Relaxed structures from a DFT study of Hf(NEtMe)4 adsorbed on bare Co(0001)

They can include metastable forms and reference structures, such as a clean host or a free molecule. Learned potentials proposed many of the starting structures, and made any amorphous part.

A slab (C12Co112H32HfN4, net moment 199.9 μB), relaxed in r2SCAN+rVV10 with the first 56 atoms held:
161
Lattice="13.0347 0 0 -6.5174 11.2884 0 0 0 30" pbc="T T F"
Co 3.724 0.537 5
Co 10.242 0.537 5
Co -0.466 1.344 5
Co 6.052 1.344 5
Co 1.862 2.15 5
Co 8.38 2.15 5
Co 4.19 2.957 5
Co 10.707 2.957 5
Co 0 3.763 5
Co 6.517 3.763 5
Co 2.328 4.569 5
Co 8.845 4.569 5
Co -1.862 5.375 5
Co 4.655 5.375 5
Co 0.466 6.182 5
Co 6.983 6.182 5
Co -3.724 6.988 5
Co 2.793 6.988 5
Co -1.397 7.794 5
Co 5.121 7.794 5
Co 0.931 8.601 5
Co 7.448 8.601 5
Co -3.259 9.407 5
Co 3.259 9.407 5
Co -0.931 10.213 5
Co 5.586 10.213 5
Co -5.121 11.02 5
Co 1.397 11.02 5
Co 5.121 0.269 7.001
Co 11.638 0.269 7.001
Co 0.931 1.075 7.001
Co 7.448 1.075 7.001
Co 3.259 1.881 7.001
Co 9.776 1.881 7.001
Co -0.931 2.688 7.001
Co 5.586 2.688 7.001
Co 1.397 3.494 7.001
Co 7.914 3.494 7.001
Co 3.724 4.3 7.001
Co 10.242 4.3 7.001
Co -0.466 5.107 7.001
Co 6.052 5.107 7.001
Co 1.862 5.913 7.001
Co 8.38 5.913 7.001
Co -2.328 6.719 7.001
Co 4.19 6.719 7.001
Co 0 7.526 7.001
Co 6.517 7.526 7.001
Co -4.19 8.332 7.001
Co 2.328 8.332 7.001
Co -1.862 9.138 7.001
Co 4.655 9.138 7.001
Co 0.466 9.945 7.001
Co 6.983 9.945 7.001
Co -3.724 10.751 7.001
Co 2.793 10.751 7.001
Co 1.88 2.156 9.038
Co 8.848 4.573 9.044
Co 6.99 6.186 9.046
Co -1.389 7.802 9.047
Co 0.93 8.611 9.039
Co -5.113 11.03 9.048
Co 3.758 0.529 9.101
Co 10.249 0.544 9.057
Co -0.459 1.355 9.058
Co 8.374 2.149 9.061
Co 4.227 2.967 9.098
Co 10.714 2.964 9.055
Co 6.502 3.749 9.103
Co 0.006 3.769 9.061
Co 2.335 4.573 9.05
Co -1.854 5.378 9.059
Co 4.659 5.393 9.054
Co 0.47 6.184 9.056
Co -3.715 6.992 9.054
Co 2.794 6.997 9.053
Co 5.125 7.807 9.053
Co 7.453 8.61 9.053
Co -3.258 9.404 9.052
Co 3.261 9.42 9.056
Co -0.939 10.248 9.098
Co 5.592 10.224 9.054
Co 1.4 11.04 9.068
Co 6.032 1.354 9.192
Co 3.275 1.885 10.949
Co 0.472 9.949 10.948
Co 11.653 0.278 10.979
Co 0.935 1.089 10.967
Co 9.797 1.897 10.961
Co -0.923 2.695 10.989
Co 1.397 3.49 10.97
Co 7.936 3.493 10.958
Co 3.705 4.338 10.965
Co 10.248 4.305 10.98
Co -0.46 5.106 10.992
Co 6.064 5.159 10.966
Co 1.854 5.92 10.98
Co 8.398 5.919 10.962
Co -2.319 6.704 10.979
Co 4.184 6.747 10.976
Co 0.01 7.522 10.965
Co 6.525 7.547 10.973
Co -4.199 8.319 10.978
Co 2.326 8.328 10.965
Co -1.87 9.095 10.963
Co 4.663 9.139 10.975
Co 6.971 9.951 10.976
Co -3.758 10.729 10.963
Co 2.816 10.749 10.982
Co 7.456 1.084 11.063
Co 5.084 0.206 11.298
Co 5.584 2.759 11.284
H 6.101 5.328 13.048
H 3.202 10.986 13.122
H 3.801 4.567 13.216
H -1.809 8.952 13.163
N 5.514 3.312 13.348
H 7.418 4.188 13.321
H 1.678 10.108 13.257
H -3.812 10.431 13.281
N -1.785 11.06 13.377
H 2.932 0.885 13.468
H 3.447 2.868 13.54
H -0.241 9.648 13.511
H 9.79 2.077 13.584
C 6.406 4.442 13.656
Hf 6.145 1.305 13.781
C 4.152 3.669 13.763
C -1.3 9.724 13.78
C 2.312 10.833 13.779
C -3.189 11.203 13.771
N 8.118 0.803 13.891
C 8.991 1.886 14.32
H 8.431 2.819 14.435
H 4.093 3.904 14.83
H 3.37 9.294 14.822
H -3.327 11.091 14.852
C 6.442 4.896 15.113
C 2.803 10.193 15.073
C -1.48 9.345 15.247
H 9.459 1.676 15.289
H 7.29 5.568 15.254
H 5.541 5.44 15.396
H -0.936 8.417 15.435
H -2.525 9.169 15.502
H 3.461 10.851 15.642
H 3.835 1.844 15.671
H 1.965 9.9 15.709
N 5.892 1.392 15.836
H 6.556 4.039 15.779
H -1.084 10.123 15.903
H 7.724 0.579 16.388
C 4.607 1.718 16.431
C 6.852 1.019 16.868
H 4.629 2.647 17.018
H 4.269 0.915 17.106
H 7.858 2.914 17.198
H 6.411 0.23 17.504
C 7.316 2.16 17.771
H 6.483 2.651 18.277
H 7.988 1.776 18.542

A slab (C12Co112H32HfN4, net moment 199.8 μB), relaxed in r2SCAN+rVV10 with the first 56 atoms held:
161
Lattice="13.0347 0 0 -6.5174 11.2884 0 0 0 30" pbc="T T F"
Co 3.724 0.537 5
Co 10.242 0.537 5
Co -0.466 1.344 5
Co 6.052 1.344 5
Co 1.862 2.15 5
Co 8.38 2.15 5
Co 4.19 2.957 5
Co 10.707 2.957 5
Co 0 3.763 5
Co 6.517 3.763 5
Co 2.328 4.569 5
Co 8.845 4.569 5
Co -1.862 5.375 5
Co 4.655 5.375 5
Co 0.466 6.182 5
Co 6.983 6.182 5
Co -3.724 6.988 5
Co 2.793 6.988 5
Co -1.397 7.794 5
Co 5.121 7.794 5
Co 0.931 8.601 5
Co 7.448 8.601 5
Co -3.259 9.407 5
Co 3.259 9.407 5
Co -0.931 10.213 5
Co 5.586 10.213 5
Co -5.121 11.02 5
Co 1.397 11.02 5
Co 5.121 0.269 7.001
Co 11.638 0.269 7.001
Co 0.931 1.075 7.001
Co 7.448 1.075 7.001
Co 3.259 1.881 7.001
Co 9.776 1.881 7.001
Co -0.931 2.688 7.001
Co 5.586 2.688 7.001
Co 1.397 3.494 7.001
Co 7.914 3.494 7.001
Co 3.724 4.3 7.001
Co 10.242 4.3 7.001
Co -0.466 5.107 7.001
Co 6.052 5.107 7.001
Co 1.862 5.913 7.001
Co 8.38 5.913 7.001
Co -2.328 6.719 7.001
Co 4.19 6.719 7.001
Co 0 7.526 7.001
Co 6.517 7.526 7.001
Co -4.19 8.332 7.001
Co 2.328 8.332 7.001
Co -1.862 9.138 7.001
Co 4.655 9.138 7.001
Co 0.466 9.945 7.001
Co 6.983 9.945 7.001
Co -3.724 10.751 7.001
Co 2.793 10.751 7.001
Co 3.733 0.548 9.045
Co 4.209 2.964 9.038
Co 0.007 3.771 9.047
Co -1.858 5.375 9.038
Co 4.663 5.381 9.047
Co 6.983 6.199 9.046
Co -3.713 6.993 9.042
Co 0.94 8.608 9.047
Co 3.26 9.423 9.038
Co 5.59 10.22 9.044
Co 10.242 0.574 9.089
Co 6.087 1.341 9.093
Co -0.447 1.351 9.053
Co 1.874 2.161 9.055
Co 10.702 2.937 9.093
Co 6.557 3.77 9.094
Co 2.337 4.58 9.056
Co 8.833 4.553 9.086
Co 0.476 6.188 9.055
Co 2.798 6.995 9.056
Co -1.388 7.796 9.056
Co 5.122 7.803 9.054
Co 7.457 8.61 9.052
Co -3.253 9.414 9.054
Co -0.931 10.211 9.052
Co -5.112 11.026 9.053
Co 1.387 11.054 9.092
Co 8.386 2.159 9.271
Co 5.604 2.696 10.946
Co 10.246 4.301 10.944
Co 8.38 5.964 10.941
Co 2.792 10.761 10.943
Co 5.08 0.246 10.958
Co 11.687 0.247 10.954
Co 0.963 1.076 10.977
Co 3.265 1.896 10.964
Co -0.873 2.703 10.967
Co 1.419 3.51 10.977
Co 3.727 4.301 10.967
Co -0.46 5.12 10.963
Co 6.024 5.153 10.963
Co 1.868 5.918 10.991
Co -2.319 6.717 10.969
Co 4.179 6.731 10.98
Co 0.005 7.513 10.979
Co 6.512 7.551 10.973
Co -4.182 8.344 10.976
Co 2.336 8.335 10.967
Co -1.873 9.12 10.979
Co 4.651 9.137 10.966
Co 0.452 9.9 10.96
Co 6.996 9.939 10.974
Co -3.732 10.751 10.976
Co 7.389 1.012 11.262
Co 9.87 1.861 11.255
Co 7.899 3.605 11.273
H -0.727 2.683 13.086
H 4.959 0.067 13.247
H 9.516 5.312 13.211
H 0.217 9.799 13.249
H 11.944 0.258 13.259
H 5.25 1.791 13.329
H 5.977 5.367 13.29
N 6.989 0.617 13.389
N 10.43 1.746 13.371
N 7.752 4.176 13.419
H 5.714 3.646 13.514
H -2.06 3.768 13.463
H 7.673 7.006 13.499
H 1.88 10.321 13.528
H 3.789 10.92 13.455
Hf 8.379 2.191 13.668
C 11.401 2.797 13.726
C 10.972 0.441 13.757
C 5.576 0.838 13.754
C 6.367 4.47 13.802
C 0.843 10.542 13.782
C 8.734 5.165 13.968
C 8.186 6.532 14.342
H -4.008 7.178 14.607
H 11.148 0.367 14.835
H 6.249 4.637 14.877
H 9.23 4.733 14.85
H 0.701 10.366 14.854
C 5.252 0.822 15.244
C -1.164 2.819 15.176
H 7.503 6.497 15.191
H -0.601 3.738 15.348
H 4.198 1.073 15.376
H -0.505 1.983 15.409
H 8.985 0.304 15.606
N 8.367 2.32 15.74
H -1.102 11.133 15.698
H 5.856 1.56 15.776
H 11.018 2.801 15.856
H 7.509 4.15 16.222
C 8.756 1.065 16.359
C 7.932 3.284 16.732
H 7.95 0.656 16.989
H 9.656 1.151 16.985
H 9.814 4.296 17.136
H 7.115 2.851 17.336
C 9.021 3.782 17.683
H 9.473 2.968 18.251
H 8.594 4.486 18.401

The free adsorbate (C12H32HfN4), relaxed in r2SCAN+rVV10:
49
C12H32HfN4
Hf -0.161 0.111 -0.327
C 1.393 -0.107 3.506
C 0.445 -0.803 2.532
N -0.349 0.097 1.713
C -1.291 0.886 2.479
H 2.061 0.569 2.968
H 0.849 0.474 4.252
H 2.001 -0.841 4.039
H -0.218 -1.481 3.097
H 1.042 -1.439 1.867
H -1.942 1.458 1.813
H -1.936 0.248 3.105
H -0.805 1.61 3.146
C 3.288 -2.149 -0.702
C 2.479 -1.173 -1.554
N 1.799 -0.143 -0.792
C 2.686 0.856 -0.226
H 2.638 -2.659 0.012
H 4.074 -1.641 -0.14
H 3.766 -2.904 -1.329
H 3.146 -0.705 -2.297
H 1.726 -1.732 -2.116
H 3.395 0.444 0.505
H 2.108 1.627 0.301
H 3.27 1.368 -1.006
C -2.467 -2.964 0.462
C -1.191 -2.722 -0.34
N -1.179 -1.475 -1.089
C -2.034 -1.492 -2.258
H -2.611 -2.153 1.179
H -2.408 -3.906 1.012
H -3.344 -3.011 -0.185
H -0.34 -2.722 0.355
H -1.016 -3.567 -1.026
H -1.747 -2.298 -2.95
H -1.948 -0.547 -2.8
H -3.096 -1.635 -2.015
C -0.176 4.23 -1.031
C -0.203 2.918 -1.811
N -0.879 1.833 -1.126
C -2.314 2.012 -1.004
H 0.382 4.992 -1.579
H 0.3 4.084 -0.059
H -1.182 4.618 -0.859
H 0.824 2.602 -2.017
H -0.677 3.092 -2.791
H -2.785 2.172 -1.985
H -2.596 2.852 -0.356
H -2.775 1.112 -0.575

A slab (C12Co112H32HfN4, net moment 185.9 μB), relaxed in rev-vdW-DF2 with the first 56 atoms held:
161
Lattice="13.0856 0 0 -6.5428 11.3324 0 0 0 30.117" pbc="T T F"
Co 3.738 0.539 5.019
Co 10.282 0.539 5.019
Co -0.468 1.349 5.019
Co 6.076 1.349 5.019
Co 1.869 2.158 5.019
Co 8.413 2.158 5.019
Co 4.206 2.969 5.019
Co 10.749 2.969 5.019
Co 0 3.778 5.019
Co 6.542 3.778 5.019
Co 2.337 4.587 5.019
Co 8.879 4.587 5.019
Co -1.869 5.396 5.019
Co 4.673 5.396 5.019
Co 0.468 6.206 5.019
Co 7.01 6.206 5.019
Co -3.739 7.015 5.019
Co 2.804 7.015 5.019
Co -1.402 7.824 5.019
Co 5.141 7.824 5.019
Co 0.935 8.634 5.019
Co 7.477 8.634 5.019
Co -3.272 9.444 5.019
Co 3.272 9.444 5.019
Co -0.935 10.253 5.019
Co 5.608 10.253 5.019
Co -5.141 11.063 5.019
Co 1.402 11.063 5.019
Co 5.141 0.27 7.028
Co 11.683 0.27 7.028
Co 0.935 1.079 7.028
Co 7.477 1.079 7.028
Co 3.272 1.888 7.028
Co 9.814 1.888 7.028
Co -0.935 2.698 7.028
Co 5.608 2.698 7.028
Co 1.402 3.508 7.028
Co 7.945 3.508 7.028
Co 3.738 4.317 7.028
Co 10.282 4.317 7.028
Co -0.468 5.127 7.028
Co 6.076 5.127 7.028
Co 1.869 5.936 7.028
Co 8.413 5.936 7.028
Co -2.337 6.745 7.028
Co 4.206 6.745 7.028
Co 0 7.555 7.028
Co 6.542 7.555 7.028
Co -4.206 8.364 7.028
Co 2.337 8.364 7.028
Co -1.869 9.174 7.028
Co 4.673 9.174 7.028
Co 0.468 9.984 7.028
Co 7.01 9.984 7.028
Co -3.739 10.793 7.028
Co 2.804 10.793 7.028
Co 3.772 0.532 9.103
Co 10.288 0.539 9.067
Co -0.461 1.352 9.072
Co 1.881 2.159 9.056
Co 8.407 2.154 9.07
Co 4.241 2.966 9.103
Co 10.755 2.969 9.067
Co 0.005 3.776 9.073
Co 6.531 3.755 9.104
Co 2.343 4.584 9.063
Co 8.884 4.586 9.059
Co -1.862 5.395 9.071
Co 4.68 5.401 9.065
Co 0.474 6.202 9.069
Co 7.019 6.206 9.058
Co -3.73 7.016 9.066
Co 2.808 7.016 9.068
Co -1.393 7.825 9.059
Co 5.146 7.829 9.069
Co 0.938 8.636 9.056
Co 7.483 8.637 9.068
Co -3.267 9.441 9.063
Co 3.274 9.447 9.068
Co -0.938 10.284 9.103
Co 5.614 10.256 9.069
Co -5.135 11.067 9.062
Co 1.403 11.075 9.076
Co 6.054 1.354 9.201
Co 11.698 0.276 11.011
Co 0.936 1.09 11.003
Co 3.278 1.888 10.979
Co 9.833 1.901 10.99
Co -0.929 2.704 11.02
Co 1.399 3.503 11.002
Co 7.972 3.503 10.989
Co 3.717 4.346 10.99
Co 10.29 4.319 11.013
Co -0.461 5.124 11.021
Co 6.091 5.174 10.985
Co 1.865 5.941 11.013
Co 8.434 5.943 10.992
Co -2.327 6.729 11.01
Co 4.204 6.767 11.007
Co 0.014 7.545 10.994
Co 6.552 7.574 11.008
Co -4.211 8.353 11.007
Co 2.339 8.356 11
Co -1.874 9.129 10.987
Co 4.683 9.171 11.011
Co 0.485 9.981 10.981
Co 7.002 9.987 11.012
Co -3.77 10.776 10.988
Co 2.828 10.787 11.007
Co 7.493 1.085 11.073
Co 5.11 0.202 11.297
Co 5.609 2.766 11.288
H 6.137 5.337 13.038
H 3.114 10.986 13.034
H 3.816 4.59 13.184
H -1.879 8.967 13.151
N 5.527 3.317 13.348
H 7.449 4.178 13.338
H -3.783 10.492 13.305
H -0.239 9.587 13.379
N -1.73 11.076 13.365
H 3.031 0.903 13.525
H 3.446 2.88 13.525
H 1.616 10.146 13.507
H 9.939 2.032 13.609
C 4.16 3.685 13.747
C 6.429 4.445 13.665
C -1.276 9.714 13.733
Hf 6.214 1.312 13.775
C -3.126 11.245 13.801
C 2.335 10.903 13.855
N 8.206 0.851 13.98
C 9.115 1.927 14.348
H 8.59 2.894 14.384
H 4.09 3.938 14.818
H 3.554 9.411 14.803
H -3.238 11.11 14.89
C 6.455 4.918 15.119
C 3.07 10.36 15.083
H 7.297 5.616 15.247
C -1.356 9.329 15.212
H 9.567 1.766 15.344
H -0.869 8.351 15.341
H 5.538 5.453 15.401
H 3.857 11.041 15.435
H -2.392 9.229 15.565
H 3.847 1.89 15.671
N 5.907 1.4 15.84
H 6.593 4.069 15.804
H -0.84 10.066 15.844
H 2.377 10.158 15.913
H 7.73 0.55 16.407
C 4.622 1.747 16.434
C 6.855 1.006 16.884
H 4.66 2.679 17.031
H 4.269 0.942 17.113
H 7.882 2.901 17.229
H 6.389 0.219 17.519
C 7.332 2.139 17.8
H 6.501 2.634 18.322
H 8.011 1.736 18.568

A slab (C12Co112H32HfN4, net moment 188.5 μB), relaxed in vdW-DF2 with the first 56 atoms held:
161
Lattice="13.4975 0 0 -6.7487 11.6892 0 0 0 31.065" pbc="T T F"
Co 3.856 0.556 5.177
Co 10.606 0.556 5.177
Co -0.483 1.392 5.177
Co 6.267 1.392 5.177
Co 1.928 2.226 5.177
Co 8.678 2.226 5.177
Co 4.339 3.062 5.177
Co 11.087 3.062 5.177
Co 0 3.897 5.177
Co 6.748 3.897 5.177
Co 2.411 4.731 5.177
Co 9.159 4.731 5.177
Co -1.928 5.566 5.177
Co 4.82 5.566 5.177
Co 0.482 6.402 5.177
Co 7.231 6.402 5.177
Co -3.856 7.236 5.177
Co 2.892 7.236 5.177
Co -1.447 8.071 5.177
Co 5.303 8.071 5.177
Co 0.964 8.906 5.177
Co 7.712 8.906 5.177
Co -3.375 9.741 5.177
Co 3.375 9.741 5.177
Co -0.964 10.576 5.177
Co 5.784 10.576 5.177
Co -5.303 11.411 5.177
Co 1.447 11.411 5.177
Co 5.303 0.279 7.249
Co 12.051 0.279 7.249
Co 0.964 1.113 7.249
Co 7.712 1.113 7.249
Co 3.375 1.948 7.249
Co 10.123 1.948 7.249
Co -0.964 2.783 7.249
Co 5.784 2.783 7.249
Co 1.447 3.618 7.249
Co 8.195 3.618 7.249
Co 3.856 4.453 7.249
Co 10.606 4.453 7.249
Co -0.483 5.288 7.249
Co 6.267 5.288 7.249
Co 1.928 6.123 7.249
Co 8.677 6.123 7.249
Co -2.411 6.957 7.249
Co 4.339 6.957 7.249
Co 0 7.793 7.249
Co 6.748 7.793 7.249
Co -4.339 8.628 7.249
Co 2.411 8.628 7.249
Co -1.928 9.462 7.249
Co 4.82 9.462 7.249
Co 0.483 10.298 7.249
Co 7.231 10.298 7.249
Co -3.856 11.133 7.249
Co 2.892 11.133 7.249
Co 1.948 2.227 9.343
Co 2.418 4.73 9.348
Co 9.167 4.732 9.346
Co 4.829 5.576 9.343
Co 7.246 6.406 9.342
Co -1.432 8.07 9.342
Co 0.97 8.908 9.342
Co -3.368 9.738 9.343
Co -5.293 11.418 9.348
Co 3.902 0.548 9.4
Co 10.619 0.56 9.352
Co -0.469 1.397 9.363
Co 8.674 2.221 9.354
Co 4.386 3.06 9.399
Co 11.097 3.063 9.357
Co 0.011 3.895 9.364
Co 6.737 3.869 9.398
Co -1.917 5.564 9.361
Co 0.493 6.398 9.359
Co -3.843 7.237 9.356
Co 2.898 7.239 9.357
Co 5.312 8.079 9.357
Co 7.722 8.91 9.357
Co 3.381 9.745 9.355
Co -0.965 10.615 9.397
Co 5.795 10.581 9.359
Co 1.447 11.427 9.356
Co 6.241 1.399 9.505
Co 3.398 1.946 11.33
Co 10.139 1.957 11.336
Co 8.228 3.617 11.33
Co 3.846 4.483 11.321
Co 6.282 5.338 11.314
Co 8.697 6.129 11.341
Co 4.341 6.978 11.348
Co 0.015 7.79 11.341
Co 2.417 8.625 11.349
Co -1.932 9.423 11.316
Co 0.507 10.296 11.323
Co -3.874 11.117 11.324
Co 2.912 11.135 11.334
Co 12.068 0.286 11.357
Co 0.979 1.124 11.351
Co 7.715 1.123 11.413
Co -0.954 2.788 11.366
Co 1.457 3.612 11.35
Co 10.617 4.456 11.358
Co -0.47 5.286 11.366
Co 1.93 6.128 11.357
Co -2.397 6.945 11.355
Co 6.761 7.814 11.352
Co -4.337 8.621 11.35
Co 4.83 9.466 11.358
Co 7.23 10.305 11.358
Co 5.299 0.209 11.735
Co 5.808 2.848 11.711
H 6.387 5.389 13.67
H 4.051 4.671 13.829
H 3.139 11.385 13.794
H -1.918 9.348 13.854
H -0.259 9.896 13.933
H -3.754 10.884 13.939
N 5.755 3.385 14.011
H 7.682 4.25 13.971
N -1.69 11.453 14.022
H 3.659 2.982 14.139
H 3.265 0.921 14.162
H 1.616 10.599 14.156
H 10.208 2.069 14.29
C 6.68 4.532 14.301
C 4.364 3.775 14.386
C -1.248 10.056 14.366
C -3.115 11.623 14.441
Hf 6.43 1.374 14.516
C 2.344 11.305 14.558
N 8.444 0.937 14.702
C 9.41 2.002 15.043
H 8.917 2.975 15.085
H 4.274 4.003 15.452
H -3.24 11.497 15.521
H 3.451 9.751 15.566
C 6.738 5.024 15.763
H 7.534 5.768 15.848
C 2.966 10.693 15.833
C -1.202 9.687 15.866
H 9.876 1.832 16.022
H -0.85 8.656 15.955
H 5.807 5.503 16.071
H -2.184 9.743 16.338
H 3.724 11.342 16.275
H 4.01 1.955 16.388
H -0.519 10.332 16.422
H 6.95 4.207 16.453
N 6.076 1.467 16.59
H 2.206 10.482 16.588
H 7.892 0.621 17.216
C 4.761 1.817 17.164
C 7.019 1.085 17.669
H 4.402 1.018 17.831
H 4.792 2.745 17.752
H 8.06 2.982 17.992
H 6.543 0.321 18.306
C 7.498 2.245 18.572
H 6.669 2.756 19.064
H 8.158 1.854 19.352
